Relaxed structures from a DFT study of Hf on Mo's site at the 1/2⟨111⟩ 71° mixed dislocation in Mo (Im-3m)

They can include metastable forms and reference structures, such as a clean host or a free molecule. Learned potentials proposed many of the starting structures, and made any amorphous part.

The defect in the dipole's cell (HfMo608), relaxed in PBEsol with the first 417 atoms held:
609
Lattice="37.2058 0 -0.4518 1.2365 31.0146 0.4354 0 0 8.1315" pbc="T T T"
Mo 36.503 13.11 -0.17
Mo 32.739 15.192 -0.154
Mo 36.82 4.25 -0.085
Mo 21.181 4.267 -0.144
Mo 25.13 6.333 -0.12
Mo 32.86 6.316 -0.112
Mo 17.371 6.608 -0.111
Mo 28.992 8.49 -0.117
Mo 36.648 8.634 -0.127
Mo 21.357 8.67 -0.1
Mo 32.789 10.741 -0.128
Mo 25.204 10.775 -0.101
Mo 28.992 12.929 -0.115
Mo 21.506 13.174 -0.055
Mo 25.257 15.262 -0.067
Mo 13.905 9.036 0.001
Mo 17.725 11.089 -0.047
Mo 14.124 13.567 0.037
Mo 17.855 15.637 0.018
Mo 21.602 17.72 0.013
Mo 10.41 11.468 0.111
Mo 10.399 15.875 0.106
Mo 6.924 9.01 0.228
Mo 6.688 13.537 0.182
Mo 2.95 15.581 0.2
Mo 3.434 6.584 0.337
Mo 3.089 11.046 0.273
Mo 3.693 2.279 0.429
Mo 7.634 4.643 0.438
Mo 7.77 0.3 0.521
Mo 15.705 0.194 0.643
Mo 11.747 2.535 0.604
Mo 19.779 2.158 0.719
Mo 15.888 4.507 0.737
Mo 11.963 6.821 0.708
Mo 35.222 15.301 0.719
Mo 27.705 6.286 0.785
Mo 35.445 6.386 0.794
Mo 19.969 6.503 0.786
Mo 31.546 8.502 0.784
Mo 23.896 8.584 0.795
Mo 16.336 8.886 0.841
Mo 27.727 10.72 0.792
Mo 35.31 10.815 0.764
Mo 20.198 10.967 0.831
Mo 31.505 12.939 0.774
Mo 23.987 13.062 0.827
Mo 27.742 15.172 0.808
Mo 16.582 13.432 0.902
Mo 20.321 15.509 0.894
Mo 5.072 28.987 0.946
Mo 9.275 9.206 1.041
Mo 12.848 11.391 0.952
Mo 9.16 13.642 1.036
Mo 12.898 15.846 0.98
Mo 16.654 17.957 0.961
Mo 9.136 18.08 1.014
Mo 20.443 20.052 0.958
Mo 5.331 20.204 1.024
Mo 12.914 20.298 0.997
Mo 16.745 22.435 0.993
Mo 9.094 22.517 1.004
Mo 5.196 24.632 0.994
Mo 12.935 24.733 1.003
Mo 16.847 26.849 1.021
Mo 9.049 26.926 0.991
Mo 12.955 29.146 1.013
Mo 5.542 11.198 1.137
Mo 5.418 15.718 1.07
Mo 1.664 17.777 1.082
Mo 6.079 6.699 1.244
Mo 1.978 8.735 1.219
Mo 1.771 13.242 1.159
Mo 2.253 4.361 1.279
Mo 2.436 0.066 1.365
Mo 6.379 2.417 1.367
Mo 10.411 0.344 1.469
Mo 10.405 4.759 1.465
Mo 18.37 0.067 1.57
Mo 14.434 2.425 1.569
Mo 37.691 15.438 1.589
Mo 18.549 4.379 1.656
Mo 30.28 6.28 1.691
Mo 22.553 6.41 1.687
Mo 14.726 6.717 1.691
Mo 26.442 8.519 1.693
Mo 34.1 8.553 1.686
Mo 18.83 8.77 1.719
Mo 30.258 10.707 1.687
Mo 22.694 10.862 1.719
Mo 26.483 12.975 1.71
Mo 34.012 13.005 1.66
Mo 30.241 15.144 1.683
Mo 15.277 11.234 1.798
Mo 19.039 13.299 1.776
Mo 22.786 15.382 1.77
Mo 19.135 17.845 1.843
Mo 11.562 9.219 1.891
Mo 11.65 13.653 1.893
Mo 7.902 15.827 1.942
Mo 15.384 15.757 1.855
Mo 11.649 18.09 1.903
Mo 15.437 20.244 1.889
Mo 7.852 20.278 1.916
Mo 19.283 22.349 1.888
Mo 3.993 22.384 1.915
Mo 11.648 22.529 1.905
Mo 7.78 24.703 1.9
Mo 15.511 24.686 1.909
Mo 11.648 26.949 1.905
Mo 7.714 29.086 1.871
Mo 15.577 29.082 1.937
Mo 7.973 11.368 1.982
Mo 4.231 13.387 2.03
Mo 4.138 17.908 1.959
Mo 0.83 6.478 2.149
Mo 4.482 8.855 2.097
Mo 0.609 10.919 2.105
Mo 1.02 2.149 2.216
Mo 4.919 4.491 2.198
Mo 8.834 6.815 2.218
Mo 5.109 0.192 2.293
Mo 9.07 2.532 2.331
Mo 13.05 0.301 2.416
Mo 17.114 2.289 2.507
Mo 13.177 4.653 2.495
Mo 36.503 13.11 2.54
Mo 36.82 4.25 2.625
Mo 21.181 4.267 2.567
Mo 25.13 6.333 2.59
Mo 32.86 6.316 2.599
Mo 17.371 6.608 2.6
Mo 28.992 8.49 2.594
Mo 36.648 8.634 2.584
Mo 21.357 8.67 2.61
Mo 32.789 10.741 2.583
Mo 25.204 10.775 2.61
Mo 28.992 12.929 2.596
Mo 32.739 15.192 2.556
Mo 25.257 15.262 2.644
Mo 13.905 9.036 2.712
Mo 17.725 11.089 2.663
Mo 21.506 13.174 2.656
Mo 14.124 13.567 2.748
Mo 17.855 15.637 2.729
Mo 21.602 17.72 2.723
Mo 10.41 11.467 2.822
Mo 10.399 15.875 2.816
Mo 6.629 18.014 2.839
Mo 14.158 18.044 2.789
Mo 2.826 20.1 2.846
Mo 17.947 20.157 2.78
Mo 10.383 20.311 2.812
Mo 6.541 22.465 2.813
Mo 14.199 22.5 2.805
Mo 18.088 24.609 2.811
Mo 10.36 24.739 2.807
Mo 6.441 26.862 2.786
Mo 14.244 26.919 2.819
Mo 10.339 29.147 2.796
Mo 6.924 9.01 2.939
Mo 6.688 13.537 2.893
Mo 2.95 15.581 2.911
Mo 18.212 28.98 2.86
Mo 3.434 6.584 3.047
Mo 3.089 11.046 2.983
Mo 3.693 2.279 3.139
Mo 7.634 4.643 3.148
Mo 7.77 0.3 3.232
Mo 11.747 2.535 3.315
Mo 15.705 0.194 3.353
Mo 19.779 2.158 3.43
Mo 15.888 4.507 3.448
Mo 11.963 6.821 3.419
Mo 35.222 15.301 3.429
Mo 27.705 6.286 3.495
Mo 35.445 6.386 3.505
Mo 19.969 6.503 3.497
Mo 31.546 8.502 3.495
Mo 23.896 8.584 3.505
Mo 27.727 10.72 3.502
Mo 35.31 10.815 3.475
Mo 20.198 10.967 3.542
Mo 31.505 12.939 3.485
Mo 23.987 13.062 3.537
Mo 27.742 15.172 3.518
Mo 16.336 8.886 3.552
Mo 16.582 13.432 3.612
Mo 20.321 15.509 3.605
Mo 12.848 11.391 3.662
Mo 9.16 13.642 3.746
Mo 12.898 15.846 3.691
Mo 16.654 17.957 3.672
Mo 9.136 18.08 3.725
Mo 20.443 20.052 3.668
Mo 5.331 20.204 3.735
Mo 12.914 20.298 3.707
Mo 16.745 22.435 3.704
Mo 9.094 22.517 3.714
Mo 5.196 24.632 3.704
Mo 12.935 24.733 3.714
Mo 16.847 26.849 3.732
Mo 9.049 26.926 3.701
Mo 5.072 28.987 3.657
Mo 12.955 29.146 3.724
Mo 9.274 9.205 3.752
Mo 5.542 11.198 3.848
Mo 5.418 15.718 3.78
Mo 1.664 17.777 3.792
Mo 1.978 8.735 3.929
Mo 1.771 13.242 3.869
Mo 2.253 4.361 3.99
Mo 6.079 6.699 3.954
Mo 2.436 0.066 4.075
Mo 6.379 2.417 4.078
Mo 10.411 0.344 4.179
Mo 10.405 4.759 4.176
Mo 18.37 0.067 4.28
Mo 14.434 2.425 4.279
Mo 37.691 15.438 4.299
Mo 18.549 4.379 4.367
Mo 30.28 6.28 4.402
Mo 22.553 6.41 4.398
Mo 14.726 6.717 4.402
Mo 26.442 8.519 4.404
Mo 34.1 8.553 4.396
Mo 18.83 8.77 4.429
Mo 30.258 10.707 4.397
Mo 22.694 10.862 4.429
Mo 26.483 12.975 4.42
Mo 34.012 13.005 4.37
Mo 30.241 15.144 4.393
Mo 15.277 11.234 4.509
Mo 19.039 13.299 4.487
Mo 22.786 15.382 4.48
Mo 11.562 9.219 4.602
Mo 11.65 13.653 4.603
Mo 15.384 15.757 4.565
Mo 19.135 17.845 4.553
Mo 11.649 18.09 4.613
Mo 15.437 20.244 4.6
Mo 7.852 20.278 4.627
Mo 19.283 22.349 4.599
Mo 3.993 22.384 4.626
Mo 11.648 22.529 4.616
Mo 7.78 24.703 4.61
Mo 15.511 24.686 4.619
Mo 11.648 26.949 4.616
Mo 7.714 29.086 4.581
Mo 15.577 29.082 4.647
Mo 7.973 11.368 4.693
Mo 4.231 13.387 4.741
Mo 7.902 15.827 4.653
Mo 4.138 17.908 4.669
Mo 4.482 8.855 4.808
Mo 0.609 10.919 4.816
Mo 1.02 2.149 4.926
Mo 4.919 4.491 4.909
Mo 0.83 6.478 4.86
Mo 8.834 6.815 4.928
Mo 5.109 0.192 5.004
Mo 9.07 2.532 5.041
Mo 13.05 0.301 5.126
Mo 17.114 2.289 5.218
Mo 13.177 4.653 5.205
Mo 36.82 4.25 5.336
Mo 21.181 4.267 5.277
Mo 25.13 6.333 5.301
Mo 32.86 6.316 5.309
Mo 17.371 6.608 5.31
Mo 28.992 8.49 5.304
Mo 36.648 8.634 5.294
Mo 21.357 8.67 5.321
Mo 32.788 10.741 5.293
Mo 25.204 10.775 5.32
Mo 28.992 12.929 5.307
Mo 36.503 13.11 5.251
Mo 32.739 15.192 5.267
Mo 13.905 9.036 5.422
Mo 17.725 11.089 5.374
Mo 21.506 13.174 5.366
Mo 25.257 15.262 5.354
Mo 17.855 15.637 5.439
Mo 21.602 17.721 5.434
Mo 10.41 11.467 5.532
Mo 14.124 13.567 5.459
Mo 10.399 15.875 5.527
Mo 14.158 18.044 5.5
Mo 17.947 20.157 5.49
Mo 10.383 20.311 5.522
Mo 6.541 22.465 5.524
Mo 14.199 22.5 5.516
Mo 18.088 24.609 5.522
Mo 10.36 24.739 5.518
Mo 6.441 26.862 5.497
Mo 14.244 26.919 5.529
Mo 10.339 29.147 5.507
Mo 6.924 9.01 5.649
Mo 6.688 13.537 5.603
Mo 2.95 15.581 5.621
Mo 6.629 18.014 5.55
Mo 2.826 20.1 5.556
Mo 18.212 28.98 5.57
Mo 3.089 11.046 5.694
Mo 3.693 2.279 5.85
Mo 3.434 6.584 5.758
Mo 7.77 0.3 5.942
Mo 7.634 4.642 5.859
Mo 11.747 2.535 6.025
Mo 15.705 0.194 6.064
Mo 19.779 2.158 6.14
Mo 11.963 6.821 6.129
Mo 35.222 15.301 6.14
Mo 15.888 4.507 6.158
Mo 27.705 6.286 6.206
Mo 35.445 6.386 6.215
Mo 19.969 6.503 6.207
Mo 31.546 8.502 6.205
Mo 23.896 8.584 6.216
Mo 27.727 10.72 6.213
Mo 35.31 10.815 6.185
Mo 31.505 12.939 6.195
Mo 23.987 13.062 6.248
Mo 27.742 15.172 6.229
Mo 16.336 8.886 6.262
Mo 20.198 10.967 6.252
Mo 16.582 13.432 6.323
Mo 20.321 15.509 6.315
Mo 12.848 11.39 6.373
Mo 12.898 15.846 6.401
Mo 16.654 17.957 6.382
Mo 9.136 18.08 6.435
Mo 20.443 20.052 6.379
Mo 5.331 20.204 6.445
Mo 12.914 20.298 6.418
Mo 16.745 22.435 6.415
Mo 9.094 22.517 6.425
Mo 5.196 24.632 6.415
Mo 12.935 24.733 6.424
Mo 16.847 26.849 6.442
Mo 9.049 26.926 6.412
Mo 5.072 28.987 6.367
Mo 12.955 29.146 6.434
Mo 9.274 9.206 6.463
Mo 9.16 13.642 6.457
Mo 5.418 15.718 6.491
Mo 1.664 17.777 6.503
Mo 1.978 8.735 6.64
Mo 5.542 11.198 6.558
Mo 1.771 13.242 6.58
Mo 2.253 4.361 6.7
Mo 6.079 6.699 6.665
Mo 2.436 0.066 6.786
Mo 6.379 2.417 6.789
Mo 10.411 0.344 6.89
Mo 10.405 4.758 6.887
Mo 18.37 0.067 6.991
Mo 14.434 2.425 6.99
Mo 37.691 15.438 7.009
Mo 18.549 4.379 7.078
Mo 30.28 6.28 7.113
Mo 22.553 6.41 7.109
Mo 14.726 6.717 7.113
Mo 26.442 8.519 7.115
Mo 34.1 8.553 7.107
Mo 18.83 8.77 7.14
Mo 30.258 10.707 7.108
Mo 22.694 10.862 7.14
Mo 26.483 12.975 7.131
Mo 34.012 13.005 7.081
Mo 30.241 15.144 7.104
Mo 15.277 11.234 7.22
Mo 19.039 13.299 7.198
Mo 22.786 15.382 7.191
Mo 11.562 9.219 7.313
Mo 11.65 13.653 7.314
Mo 15.384 15.757 7.276
Mo 19.135 17.845 7.264
Mo 11.649 18.09 7.324
Mo 15.437 20.244 7.311
Mo 7.852 20.278 7.338
Mo 19.283 22.349 7.31
Mo 3.993 22.384 7.337
Mo 11.648 22.529 7.327
Mo 7.78 24.703 7.321
Mo 15.511 24.686 7.33
Mo 11.648 26.949 7.327
Mo 7.714 29.086 7.292
Mo 7.973 11.368 7.404
Mo 7.902 15.827 7.364
Mo 4.138 17.908 7.38
Mo 15.577 29.082 7.358
Mo 4.482 8.855 7.519
Mo 0.609 10.919 7.527
Mo 4.231 13.387 7.452
Mo 1.02 2.149 7.637
Mo 4.919 4.491 7.62
Mo 0.83 6.478 7.571
Mo 8.834 6.815 7.639
Mo 5.109 0.192 7.715
Mo 13.05 0.301 7.837
Mo 9.07 2.532 7.752
Mo 17.114 2.289 7.929
Mo 13.177 4.653 7.916
Mo 14.158 18.044 8.211
Mo 17.947 20.157 8.201
Mo 10.383 20.311 8.233
Mo 6.541 22.465 8.235
Mo 14.199 22.5 8.227
Mo 18.088 24.609 8.233
Mo 10.36 24.739 8.229
Mo 6.441 26.862 8.208
Mo 14.244 26.919 8.24
Mo 10.339 29.147 8.218
Mo 6.629 18.014 8.261
Mo 2.826 20.1 8.267
Mo 18.212 28.98 8.281
Mo 25.064 1.938 -0.15
Mo 32.926 1.933 -0.081
Mo 28.992 4.07 -0.117
Mo 25.363 19.787 -0.006
Mo 21.806 22.248 0.071
Mo 25.877 24.301 0.094
Mo 22.084 26.643 0.131
Mo 26.191 28.6 0.214
Mo 22.268 30.955 0.217
Hf 30.233 26.215 0.321
Mo 30.23 30.674 0.319
Mo 34.277 28.607 0.426
Mo 38.208 30.955 0.425
Mo 34.596 24.319 0.548
Mo 35.101 19.821 0.649
Mo 31.37 21.801 0.748
Mo 27.685 1.871 0.773
Mo 35.569 2.034 0.843
Mo 31.591 4.093 0.798
Mo 23.793 4.172 0.767
Mo 31.482 17.373 0.753
Mo 27.791 19.628 0.839
Mo 24.059 17.585 0.887
Mo 24.299 22.133 0.95
Mo 1.462 22.283 1.022
Mo 20.666 24.515 1.003
Mo 1.189 26.66 0.962
Mo 28.513 24.122 1.079
Mo 24.726 26.518 1.052
Mo 20.857 28.863 1.068
Mo 24.932 30.829 1.143
Mo 28.868 28.51 1.199
Mo 32.877 30.721 1.274
Mo 33.052 26.383 1.368
Mo 36.956 28.745 1.361
Mo 37.554 19.972 1.515
Mo 37.219 24.436 1.453
Mo 22.426 2.042 1.637
Mo 33.954 17.481 1.606
Mo 33.724 22.005 1.553
Mo 30.301 1.871 1.704
Mo 26.397 4.1 1.679
Mo 34.198 4.157 1.713
Mo 30.232 19.545 1.677
Mo 26.517 17.451 1.752
Mo 22.914 19.929 1.836
Mo 26.734 21.987 1.798
Mo 23.253 24.411 1.9
Mo 3.824 26.769 1.873
Mo 19.457 26.753 1.932
Mo 27.435 26.366 1.998
Mo 23.517 28.736 1.99
Mo 27.588 30.714 2.077
Mo 31.58 28.483 2.176
Mo 35.536 30.831 2.209
Mo 31.868 24.197 2.297
Mo 35.73 26.533 2.303
Mo 36.168 22.161 2.4
Mo 36.411 17.631 2.469
Mo 32.672 19.647 2.516
Mo 25.062 1.941 2.56
Mo 32.927 1.935 2.63
Mo 28.992 4.069 2.594
Mo 28.99 17.363 2.607
Mo 29.085 21.782 2.618
Mo 25.36 19.783 2.703
Mo 2.418 28.871 2.735
Mo 21.806 22.248 2.782
Mo 25.873 24.301 2.814
Mo 2.609 24.541 2.801
Mo 22.081 26.643 2.844
Mo 26.19 28.598 2.928
Mo 22.269 30.955 2.929
Mo 30.233 30.674 3.033
Mo 30.231 26.241 3.093
Mo 34.276 28.613 3.142
Mo 38.207 30.955 3.135
Mo 34.586 24.311 3.262
Mo 35.103 19.818 3.361
Mo 27.684 1.871 3.483
Mo 31.591 4.094 3.508
Mo 23.794 4.171 3.477
Mo 31.482 17.374 3.464
Mo 27.789 19.625 3.549
Mo 31.374 21.804 3.455
Mo 35.571 2.035 3.553
Mo 24.059 17.587 3.598
Mo 24.297 22.131 3.66
Mo 1.461 22.282 3.732
Mo 20.665 24.515 3.714
Mo 1.19 26.66 3.672
Mo 28.619 24.176 3.783
Mo 24.735 26.517 3.761
Mo 20.856 28.864 3.779
Mo 28.883 28.485 3.895
Mo 24.931 30.832 3.851
Mo 32.874 30.718 3.982
Mo 33.033 26.377 4.072
Mo 36.955 28.744 4.07
Mo 37.555 19.971 4.226
Mo 37.219 24.436 4.16
Mo 22.426 2.042 4.349
Mo 33.954 17.48 4.317
Mo 33.725 22.006 4.266
Mo 30.302 1.87 4.415
Mo 26.396 4.101 4.39
Mo 34.199 4.157 4.424
Mo 30.232 19.544 4.388
Mo 26.517 17.45 4.463
Mo 22.913 19.928 4.547
Mo 26.731 21.981 4.505
Mo 23.256 24.412 4.613
Mo 3.825 26.769 4.583
Mo 19.456 26.752 4.644
Mo 27.436 26.367 4.702
Mo 23.519 28.735 4.702
Mo 27.587 30.718 4.788
Mo 31.58 28.488 4.877
Mo 35.536 30.832 4.921
Mo 31.859 24.184 4.995
Mo 35.738 26.532 5.012
Mo 36.167 22.161 5.112
Mo 36.411 17.631 5.18
Mo 32.673 19.646 5.227
Mo 25.063 1.94 5.27
Mo 32.928 1.936 5.339
Mo 28.993 4.069 5.304
Mo 28.99 17.363 5.317
Mo 29.075 21.791 5.323
Mo 25.361 19.785 5.414
Mo 2.42 28.872 5.446
Mo 21.807 22.247 5.492
Mo 25.888 24.294 5.511
Mo 2.611 24.54 5.512
Mo 22.084 26.644 5.553
Mo 26.191 28.606 5.63
Mo 22.269 30.955 5.638
Mo 30.236 26.241 5.681
Mo 30.227 30.673 5.738
Mo 34.276 28.605 5.844
Mo 38.207 30.955 5.845
Mo 34.6 24.319 5.96
Mo 35.103 19.817 6.072
Mo 27.684 1.873 6.194
Mo 31.591 4.093 6.219
Mo 23.794 4.171 6.188
Mo 31.482 17.374 6.175
Mo 31.364 21.795 6.159
Mo 35.57 2.034 6.265
Mo 24.059 17.586 6.308
Mo 27.79 19.625 6.26
Mo 24.297 22.131 6.371
Mo 1.461 22.283 6.442
Mo 20.668 24.516 6.425
Mo 1.192 26.66 6.381
Mo 28.61 24.189 6.48
Mo 24.743 26.518 6.47
Mo 20.858 28.863 6.49
Mo 28.883 28.48 6.596
Mo 24.931 30.831 6.564
Mo 32.873 30.715 6.694
Mo 33.034 26.376 6.776
Mo 36.957 28.745 6.782
Mo 37.555 19.972 6.937
Mo 37.222 24.435 6.873
Mo 33.954 17.48 7.028
Mo 33.722 22.011 6.973
Mo 30.301 1.869 7.125
Mo 22.427 2.041 7.059
Mo 26.397 4.1 7.101
Mo 34.199 4.158 7.134
Mo 30.231 19.544 7.099
Mo 26.516 17.451 7.173
Mo 26.732 21.982 7.219
Mo 22.914 19.929 7.258
Mo 23.257 24.412 7.32
Mo 3.824 26.769 7.295
Mo 27.417 26.374 7.407
Mo 19.456 26.752 7.354
Mo 23.518 28.736 7.411
Mo 27.585 30.721 7.497
Mo 31.595 28.512 7.573
Mo 35.535 30.83 7.629
Mo 31.962 24.131 7.697
Mo 35.747 26.533 7.72
Mo 36.166 22.163 7.822
Mo 36.412 17.63 7.891
Mo 32.671 19.649 7.937
Mo 28.99 17.363 8.028
Mo 29.08 21.786 8.028
Mo 2.61 24.541 8.222
Mo 2.419 28.872 8.157
